Relaxed crystal structures

CeAgP4O12 (P21/c), relaxed in r2SCAN+U:
{"group": "P2_1/c", "cell": {"a": 7.295, "b": 13.208, "c": 12.349, "beta": 125.54}, "sites": [["Ag", "4e", 0.0641, 0.2256, 0.0668], ["Ce", "4e", 0.4608, 0.2155, 0.9757], ["P", "4e", 0.0069, 0.5985, 0.2553], ["P", "4e", 0.1184, 0.6142, 0.7371], ["P", "4e", 0.3396, 0.627, 0.1947], ["P", "4e", 0.4298, 0.0882, 0.6977], ["O", "4e", 0.0788, 0.5144, 0.7926], ["O", "4e", 0.0881, 0.1426, 0.8957], ["O", "4e", 0.0964, 0.6213, 0.1667], ["O", "4e", 0.1913, 0.6033, 0.4007], ["O", "4e", 0.1953, 0.1642, 0.2949], ["O", "4e", 0.2153, 0.6901, 0.8458], ["O", "4e", 0.3015, 0.579, 0.7128], ["O", "4e", 0.323, 0.71, 0.1074], ["O", "4e", 0.347, 0.1595, 0.5843], ["O", "4e", 0.3521, 0.5227, 0.1335], ["O", "4e", 0.3623, 0.1066, 0.7891], ["O", "4e", 0.481, 0.1311, 0.1597]]}

CeCrSbO6 (P-31c), relaxed in r2SCAN+U:
{"group": "P-31c", "cell": {"a": 5.162, "c": 9.775}, "sites": [["Ce", "2b", 0, 0, 0], ["Cr", "2c", "1/3", "2/3", 0.25], ["Sb", "2d", "2/3", "1/3", 0.25], ["O", "12i", 0, 0.3572, 0.639]]}

Rb2CeMnO4 (P2/m), relaxed in r2SCAN+U:
{"group": "P2/m", "cell": {"a": 5.789, "b": 3.55, "c": 6.755, "beta": 106.96}, "sites": [["Rb", "1a", 0, 0, 0], ["Rb", "1e", 0.5, 0.5, 0], ["Ce", "1f", 0, 0.5, 0.5], ["Mn", "1g", 0.5, 0, 0.5], ["O", "2m", 0.2257, 0, 0.6789], ["O", "2n", 0.2653, 0.5, 0.3242]]}

PbCeV2O8 (I-4m2), relaxed in r2SCAN+U:
{"group": "I-4m2", "cell": {"a": 7.375, "c": 6.436}, "sites": [["Pb", "2a", 0, 0, 0], ["Ce", "2c", 0, 0.5, 0.25], ["V", "2b", 0, 0, 0.5], ["V", "2d", 0, 0.5, 0.75], ["O", "8i", 0.1876, 0, 0.6584], ["O", "8i", 0.3288, 0, 0.0707]]}

PbCeV2O8 (I-4), relaxed in r2SCAN+U:
{"group": "I-4", "cell": {"a": 5.151, "c": 11.705}, "sites": [["V", "2a", 0, 0, 0], ["V", "2c", 0, 0.5, 0.25], ["Pb", "2b", 0, 0, 0.5], ["Ce", "2d", 0, 0.5, 0.75], ["O", "8g", 0.2465, 0.1227, 0.0838], ["O", "8g", 0.8492, 0.749, 0.3223]]}

Ce2FeO5 (Pnma), relaxed in r2SCAN+U:
{"group": "Pnma", "cell": {"a": 10.7, "b": 3.804, "c": 11.371}, "sites": [["Ce", "4c", 0.0995, 0.25, 0.2207], ["Ce", "4c", 0.1419, 0.25, 0.5621], ["Fe", "4c", 0.1881, 0.25, 0.8762], ["O", "4c", 0.0251, 0.25, 0.8178], ["O", "4c", 0.2194, 0.25, 0.0456], ["O", "4c", 0.2485, 0.25, 0.382], ["O", "4c", 0.2739, 0.25, 0.7241], ["O", "4c", 0.4853, 0.25, 0.0974]]}
